Relaxed structures from a DFT study of Co substituting for Ir at the Σ5 (310)[001] symmetric tilt grain boundary in CsCl-type IrAl

They can include metastable forms and reference structures, such as a clean host or a free molecule. Learned potentials proposed many of the starting structures, and made any amorphous part.

A slab (Al78CoIr77, net moment 1.3 μB), relaxed in r2SCAN with the first 24 atoms held:
156
Lattice="8.9808 0 0 0 9.4666 0 0 0 38.58" pbc="T T F"
Al 1.499 7.913 16.852
Al 4.492 7.913 16.852
Al 7.486 7.913 16.852
Al 1.499 1.309 17.515
Al 4.492 1.309 17.515
Al 7.486 1.309 17.515
Ir 0.002 5.98 17.542
Ir 2.995 5.98 17.542
Ir 5.989 5.98 17.542
Al 1.499 4.112 18.808
Al 4.492 4.112 18.808
Al 7.486 4.112 18.808
Ir 0.002 9.014 18.815
Ir 2.995 9.014 18.815
Ir 5.989 9.014 18.815
Al 1.499 1.297 20.113
Al 4.492 1.297 20.113
Al 7.486 1.297 20.113
Ir 0.002 5.979 20.097
Ir 2.995 5.979 20.097
Ir 5.989 5.979 20.097
Al 1.499 7.908 20.777
Al 4.492 7.908 20.777
Al 7.486 7.908 20.777
Al 1.538 5.05 6.506
Al 4.496 5.082 6.5
Al 7.452 5.052 6.506
Ir 0.005 3.299 7.346
Ir 3.012 3.238 7.361
Ir 5.981 3.239 7.362
Al 4.495 1.28 8.043
Al 1.501 1.31 8.052
Al 7.488 1.31 8.053
Co 0.005 6.216 8.187
Ir 2.969 6.155 8.188
Ir 6.019 6.157 8.189
Al 1.503 4.276 9.116
Al 4.495 4.272 9.118
Al 7.486 4.277 9.117
Ir 0.003 8.993 9.125
Ir 2.988 8.988 9.112
Ir 5.998 8.988 9.112
Al 1.475 7.102 9.969
Al 4.493 7.117 9.977
Al 7.514 7.101 9.969
Ir 0.004 2.346 10.09
Ir 2.996 2.339 10.102
Ir 5.992 2.338 10.103
Al 1.502 0.417 10.933
Al 4.493 0.411 10.925
Al 7.485 0.417 10.933
Ir 0.003 5.19 11.002
Ir 2.997 5.194 11.025
Ir 5.99 5.194 11.026
Al 1.499 3.266 11.932
Al 4.493 3.266 11.931
Al 7.488 3.266 11.932
Ir 0.003 7.991 11.962
Ir 2.994 7.991 11.962
Ir 5.992 7.991 11.962
Ir 2.997 1.348 12.908
Ir 5.989 1.348 12.908
Ir 0.003 1.35 12.902
Al 1.498 6.109 12.905
Al 4.493 6.112 12.905
Al 7.488 6.109 12.905
Ir 0.003 4.192 13.837
Ir 2.996 4.194 13.831
Ir 5.99 4.193 13.832
Al 1.5 8.908 13.829
Al 4.493 8.907 13.827
Al 7.486 8.908 13.829
Al 1.501 2.298 14.8
Al 4.493 2.3 14.801
Al 7.485 2.298 14.801
Ir 0.002 7.038 14.793
Ir 2.996 7.037 14.795
Ir 5.989 7.037 14.795
Ir 0.002 0.34 15.742
Ir 2.996 0.339 15.743
Ir 5.989 0.339 15.743
Al 1.5 5.126 15.734
Al 4.493 5.125 15.733
Al 7.485 5.126 15.734
Ir 0.003 3.208 16.717
Ir 2.994 3.208 16.715
Ir 5.992 3.208 16.715
Ir 0.002 3.204 20.902
Ir 2.996 3.203 20.904
Ir 5.988 3.203 20.904
Ir 0.002 0.332 21.889
Ir 2.995 0.331 21.89
Ir 5.989 0.331 21.889
Al 1.499 5.12 21.896
Al 4.492 5.121 21.896
Al 7.486 5.121 21.896
Al 1.499 2.296 22.81
Al 4.492 2.296 22.81
Al 7.486 2.296 22.81
Ir 0.002 7.03 22.852
Ir 2.995 7.03 22.853
Ir 5.989 7.03 22.853
Ir 0.002 4.183 23.788
Ir 2.996 4.183 23.789
Ir 5.989 4.183 23.789
Al 1.499 8.89 23.808
Al 4.492 8.89 23.808
Al 7.486 8.89 23.807
Ir 0.002 1.346 24.708
Ir 2.996 1.346 24.708
Ir 5.989 1.346 24.708
Al 1.499 6.098 24.734
Al 4.493 6.098 24.734
Al 7.486 6.098 24.734
Al 1.499 3.261 25.683
Al 4.493 3.261 25.683
Al 7.486 3.261 25.683
Ir 0.002 7.982 25.702
Ir 2.996 7.982 25.702
Ir 5.989 7.982 25.702
Ir 0.002 5.151 26.604
Ir 2.996 5.151 26.605
Ir 5.989 5.151 26.605
Al 1.499 0.422 26.65
Al 4.493 0.422 26.65
Al 7.486 0.422 26.65
Ir 0.003 2.34 27.537
Ir 2.996 2.34 27.537
Ir 5.99 2.34 27.537
Al 1.499 7.039 27.66
Al 4.493 7.04 27.66
Al 7.486 7.039 27.66
Ir 0.003 8.966 28.494
Ir 2.996 8.966 28.494
Ir 5.99 8.966 28.494
Al 1.499 4.286 28.591
Al 4.493 4.286 28.591
Al 7.486 4.286 28.591
Al 1.5 1.416 29.47
Al 4.493 1.416 29.47
Al 7.487 1.416 29.47
Ir 0.002 6.163 29.474
Ir 2.995 6.163 29.474
Ir 5.989 6.163 29.474
Ir 0.003 3.306 30.367
Ir 2.997 3.306 30.367
Ir 5.99 3.306 30.367
Al 1.5 7.923 30.558
Al 4.493 7.923 30.558
Al 7.487 7.923 30.558
Ir 0.004 0.408 31.243
Ir 2.997 0.408 31.243
Ir 5.991 0.408 31.243
Al 1.5 2.237 32.082
Al 4.494 2.237 32.082
Al 7.487 2.237 32.082

A slab (Al78CoIr77, net moment 1 μB), relaxed in r2SCAN with the first 24 atoms held:
156
Lattice="8.9808 0 0 0 9.4666 0 0 0 38.58" pbc="T T F"
Al 1.499 7.913 16.852
Al 4.492 7.913 16.852
Al 7.486 7.913 16.852
Al 1.499 1.309 17.515
Al 4.492 1.309 17.515
Al 7.486 1.309 17.515
Ir 0.002 5.98 17.542
Ir 2.995 5.98 17.542
Ir 5.989 5.98 17.542
Al 1.499 4.112 18.808
Al 4.492 4.112 18.808
Al 7.486 4.112 18.808
Ir 0.002 9.014 18.815
Ir 2.995 9.014 18.815
Ir 5.989 9.014 18.815
Al 1.499 1.297 20.113
Al 4.492 1.297 20.113
Al 7.486 1.297 20.113
Ir 0.002 5.979 20.097
Ir 2.995 5.979 20.097
Ir 5.989 5.979 20.097
Al 1.499 7.908 20.777
Al 4.492 7.908 20.777
Al 7.486 7.908 20.777
Al 1.501 5.065 6.49
Al 4.495 5.065 6.49
Al 7.488 5.065 6.49
Ir 0.005 3.241 7.345
Ir 2.999 3.241 7.345
Ir 5.993 3.241 7.345
Al 1.5 1.297 8.037
Al 4.494 1.297 8.037
Al 7.488 1.297 8.037
Ir 0.003 6.147 8.191
Ir 2.997 6.147 8.191
Ir 5.991 6.147 8.191
Al 1.5 4.261 9.109
Al 4.494 4.261 9.11
Al 7.488 4.261 9.109
Ir 0.002 8.995 9.115
Ir 2.995 8.995 9.115
Ir 5.989 8.995 9.115
Al 1.5 7.113 9.977
Al 4.493 7.113 9.977
Al 7.487 7.113 9.977
Ir 0.003 2.336 10.098
Ir 2.997 2.336 10.098
Ir 5.991 2.336 10.098
Al 1.5 0.414 10.931
Al 4.493 0.414 10.931
Al 7.487 0.414 10.931
Ir 0.003 5.187 11.027
Ir 2.997 5.187 11.027
Ir 5.99 5.187 11.027
Al 1.5 3.264 11.929
Al 4.493 3.264 11.929
Al 7.487 3.264 11.929
Ir 0.003 7.99 11.965
Ir 2.996 7.99 11.965
Ir 5.99 7.99 11.965
Ir 0.002 1.347 12.907
Ir 2.996 1.347 12.907
Ir 5.99 1.347 12.907
Al 1.499 6.108 12.904
Al 4.493 6.108 12.904
Al 7.487 6.108 12.904
Ir 0.003 4.191 13.833
Ir 2.996 4.191 13.833
Ir 5.99 4.191 13.833
Al 1.499 8.906 13.83
Al 4.493 8.906 13.83
Al 7.486 8.906 13.83
Al 1.499 2.299 14.801
Al 4.493 2.299 14.801
Al 7.486 2.299 14.801
Ir 0.002 7.036 14.795
Ir 2.996 7.036 14.795
Ir 5.989 7.036 14.795
Ir 0.002 0.339 15.743
Ir 2.996 0.339 15.743
Ir 5.989 0.339 15.744
Al 1.499 5.124 15.733
Al 4.493 5.124 15.734
Al 7.486 5.124 15.734
Ir 0.003 3.208 16.716
Ir 2.996 3.208 16.715
Ir 5.989 3.208 16.715
Ir 0.002 3.204 20.904
Ir 2.995 3.203 20.904
Ir 5.99 3.203 20.903
Ir 0.002 0.332 21.891
Ir 2.995 0.332 21.89
Ir 5.989 0.332 21.889
Al 1.499 5.121 21.897
Al 4.492 5.121 21.897
Al 7.485 5.121 21.896
Al 1.498 2.298 22.811
Al 4.493 2.298 22.81
Al 7.486 2.298 22.811
Ir 0.002 7.03 22.852
Ir 2.996 7.03 22.854
Ir 5.989 7.03 22.854
Ir 0.002 4.186 23.792
Ir 2.995 4.184 23.791
Ir 5.99 4.184 23.791
Al 1.499 8.891 23.807
Al 4.493 8.892 23.807
Al 7.486 8.891 23.807
Ir 0.002 1.347 24.71
Ir 2.995 1.348 24.707
Ir 5.99 1.348 24.707
Al 1.498 6.099 24.736
Al 4.493 6.098 24.738
Al 7.487 6.099 24.736
Al 1.498 3.263 25.685
Al 4.493 3.263 25.684
Al 7.487 3.262 25.685
Ir 0.002 7.984 25.704
Ir 2.996 7.985 25.703
Ir 5.989 7.984 25.704
Al 1.497 0.426 26.649
Al 4.493 0.43 26.644
Al 7.489 0.426 26.649
Ir 0.002 5.153 26.615
Ir 2.994 5.152 26.608
Ir 5.992 5.151 26.608
Ir 0.003 2.346 27.538
Ir 2.994 2.342 27.537
Ir 5.992 2.342 27.537
Al 1.497 7.045 27.656
Al 4.493 7.039 27.656
Al 7.489 7.045 27.656
Ir 0.003 8.996 28.523
Ir 3 8.971 28.492
Ir 5.986 8.971 28.492
Al 1.486 4.292 28.609
Al 4.492 4.284 28.591
Al 7.501 4.292 28.609
Al 1.507 1.399 29.477
Al 4.493 1.418 29.472
Al 7.48 1.4 29.477
Ir 0.003 6.199 29.48
Ir 2.998 6.162 29.469
Ir 5.987 6.162 29.468
Ir 0.003 3.237 30.375
Ir 2.997 3.299 30.367
Ir 5.989 3.301 30.366
Al 1.519 7.962 30.505
Al 7.468 7.963 30.503
Al 4.493 7.918 30.56
Co 0.002 0.43 31.239
Ir 2.987 0.405 31.253
Ir 6.001 0.407 31.252
Al 1.501 2.218 32.074
Al 4.494 2.241 32.091
Al 7.485 2.219 32.074

A slab (Al78CoIr77, net moment 1.1 μB), relaxed in r2SCAN with the first 24 atoms held:
156
Lattice="8.9808 0 0 0 9.4666 0 0 0 38.58" pbc="T T F"
Al 1.499 7.913 16.852
Al 4.492 7.913 16.852
Al 7.486 7.913 16.852
Al 1.499 1.309 17.515
Al 4.492 1.309 17.515
Al 7.486 1.309 17.515
Ir 0.002 5.98 17.542
Ir 2.995 5.98 17.542
Ir 5.989 5.98 17.542
Al 1.499 4.112 18.808
Al 4.492 4.112 18.808
Al 7.486 4.112 18.808
Ir 0.002 9.014 18.815
Ir 2.995 9.014 18.815
Ir 5.989 9.014 18.815
Al 1.499 1.297 20.113
Al 4.492 1.297 20.113
Al 7.486 1.297 20.113
Ir 0.002 5.979 20.097
Ir 2.995 5.979 20.097
Ir 5.989 5.979 20.097
Al 1.499 7.908 20.777
Al 4.492 7.908 20.777
Al 7.486 7.908 20.777
Al 1.507 5.059 6.497
Al 4.485 5.059 6.497
Al 7.489 5.091 6.501
Ir 5.999 3.257 7.348
Ir 8.978 3.256 7.349
Ir 2.997 3.214 7.357
Al 7.487 1.303 8.045
Al 1.476 1.324 8.092
Al 4.519 1.323 8.089
Ir 2.996 6.144 8.211
Ir 0.013 6.162 8.198
Ir 5.98 6.161 8.196
Al 1.5 4.259 9.114
Al 4.494 4.259 9.114
Al 7.487 4.274 9.114
Co 2.998 8.94 9.097
Ir 0.023 8.995 9.106
Ir 5.967 8.995 9.106
Al 1.517 7.13 9.985
Al 4.476 7.13 9.984
Al 7.486 7.111 9.979
Ir 0.002 2.336 10.103
Ir 2.997 2.305 10.098
Ir 5.991 2.337 10.102
Al 1.506 0.401 10.917
Al 4.487 0.401 10.918
Al 7.486 0.411 10.925
Ir 0.006 5.189 11.03
Ir 2.996 5.189 11.03
Ir 5.987 5.189 11.029
Al 1.5 3.264 11.932
Al 4.492 3.264 11.932
Al 7.487 3.269 11.935
Ir 2.996 8.013 11.941
Ir 0.001 7.992 11.961
Ir 5.991 7.992 11.961
Ir 0.003 1.347 12.905
Ir 5.989 1.347 12.905
Ir 2.996 1.351 12.907
Al 1.5 6.114 12.906
Al 4.492 6.114 12.905
Al 7.486 6.11 12.904
Ir 0.003 4.194 13.835
Ir 2.996 4.194 13.831
Ir 5.989 4.194 13.834
Al 1.5 8.908 13.829
Al 4.492 8.908 13.83
Al 7.486 8.91 13.829
Al 1.499 2.3 14.799
Al 4.493 2.3 14.799
Al 7.486 2.3 14.799
Ir 0.001 7.038 14.794
Ir 2.996 7.039 14.793
Ir 5.991 7.038 14.794
Ir 0.002 0.339 15.742
Ir 2.996 0.342 15.739
Ir 5.989 0.339 15.742
Al 1.499 5.126 15.733
Al 4.492 5.126 15.733
Al 7.486 5.124 15.734
Ir 0.003 3.209 16.715
Ir 2.996 3.21 16.712
Ir 5.989 3.209 16.715
Ir 0.002 3.203 20.904
Ir 2.995 3.203 20.904
Ir 5.989 3.203 20.904
Ir 0.002 0.331 21.889
Ir 2.995 0.331 21.89
Ir 5.989 0.331 21.889
Al 1.499 5.121 21.896
Al 4.492 5.121 21.896
Al 7.486 5.121 21.896
Al 1.499 2.296 22.81
Al 4.492 2.296 22.81
Al 7.486 2.296 22.81
Ir 0.002 7.03 22.853
Ir 2.995 7.03 22.854
Ir 5.989 7.03 22.853
Ir 0.002 4.183 23.789
Ir 2.996 4.183 23.789
Ir 5.989 4.183 23.789
Al 1.499 8.89 23.808
Al 4.492 8.89 23.808
Al 7.486 8.89 23.808
Ir 0.002 1.346 24.708
Ir 2.996 1.346 24.708
Ir 5.989 1.346 24.708
Al 1.499 6.098 24.734
Al 4.493 6.098 24.734
Al 7.486 6.098 24.734
Al 1.499 3.261 25.683
Al 4.493 3.261 25.683
Al 7.486 3.261 25.683
Ir 0.002 7.982 25.702
Ir 2.996 7.982 25.703
Ir 5.989 7.982 25.702
Ir 0.002 5.151 26.605
Ir 2.996 5.151 26.605
Ir 5.989 5.151 26.605
Al 1.499 0.422 26.651
Al 4.493 0.422 26.651
Al 7.486 0.422 26.65
Ir 0.003 2.34 27.537
Ir 2.996 2.34 27.537
Ir 5.99 2.34 27.537
Al 1.499 7.04 27.66
Al 4.493 7.04 27.66
Al 7.487 7.04 27.66
Ir 0.003 8.967 28.494
Ir 2.996 8.967 28.494
Ir 5.99 8.967 28.494
Al 1.499 4.286 28.591
Al 4.493 4.286 28.592
Al 7.486 4.286 28.591
Al 1.5 1.416 29.47
Al 4.493 1.416 29.47
Al 7.487 1.416 29.47
Ir 0.002 6.163 29.474
Ir 2.995 6.163 29.474
Ir 5.989 6.163 29.474
Ir 0.003 3.306 30.367
Ir 2.997 3.306 30.367
Ir 5.99 3.306 30.367
Al 1.5 7.923 30.558
Al 4.493 7.923 30.558
Al 7.487 7.923 30.558
Ir 0.004 0.408 31.243
Ir 2.997 0.408 31.243
Ir 5.991 0.408 31.243
Al 1.5 2.237 32.082
Al 4.494 2.237 32.082
Al 7.487 2.237 32.082
